Relaxed point defects in Si2CuGaAs4 (I-42m)

Each is one defect in a periodic cell, named by the atoms that it adds and removes. Nearby atoms may have rearranged, and its site needn't be the most stable one. Unless it was free, the lattice is the bulk crystal's, which may come from another functional.

One Cu vacancy (As32Cu7Ga8Si16), relaxed in r2SCAN:
63
Lattice="-10.9793 0 0 0 -10.9793 0 16.469 16.469 11.1744" pbc="T T T"
Ga -8.287 -8.287 0.042
Cu -5.49 -5.49 0
Cu 0 -5.49 0
Ga -2.692 -2.692 0.042
Cu -5.49 0 0
As -1.213 -1.213 1.317
As 1.213 1.213 1.317
As -6.831 -6.831 1.373
As -1.326 -6.832 1.381
As -4.148 -4.148 1.373
As 1.326 -4.147 1.381
As -6.832 -1.326 1.381
As -4.147 1.326 1.381
Si -2.741 -5.493 2.786
Si 2.741 -5.486 2.786
Si -5.493 -2.741 2.786
Si -0.025 -2.715 2.768
Si -2.715 -0.025 2.768
Si 2.715 0.025 2.768
Si -5.486 2.741 2.786
Si 0.025 2.715 2.768
As -1.415 -4.069 4.193
As 4.074 -4.074 4.2
As -4.069 -1.415 4.193
As 1.421 -1.421 4.196
As -1.421 1.421 4.196
As 4.069 1.415 4.193
As -4.074 4.074 4.2
As 1.415 4.069 4.193
Cu -2.745 -2.745 5.585
Ga 0 0 5.578
Ga 5.49 0 5.587
Cu 2.745 2.745 5.585
Cu 8.235 2.744 5.589
Ga 0 5.49 5.587
Ga 5.49 5.49 5.596
Cu 2.744 8.235 5.589
As 1.416 1.416 6.975
As 6.905 1.421 6.981
As 4.069 4.069 6.978
As 9.558 4.074 6.981
As 1.421 6.905 6.981
As 6.91 6.91 6.978
As 4.074 9.558 6.981
As 9.563 9.563 6.975
Si 10.983 2.749 8.388
Si 5.514 2.775 8.406
Si 2.775 5.514 8.406
Si 8.204 5.465 8.406
Si 5.465 8.204 8.406
Si 10.976 8.231 8.388
Si 2.749 10.983 8.388
Si 8.231 10.976 8.388
As 12.322 4.164 9.793
As 9.637 6.816 9.793
As 6.816 9.637 9.793
As 12.321 9.638 9.801
As 4.164 12.322 9.793
As 9.638 12.321 9.801
As 6.703 4.277 9.857
As 4.277 6.703 9.857
Ga 13.777 8.182 11.133
Ga 8.182 13.777 11.133
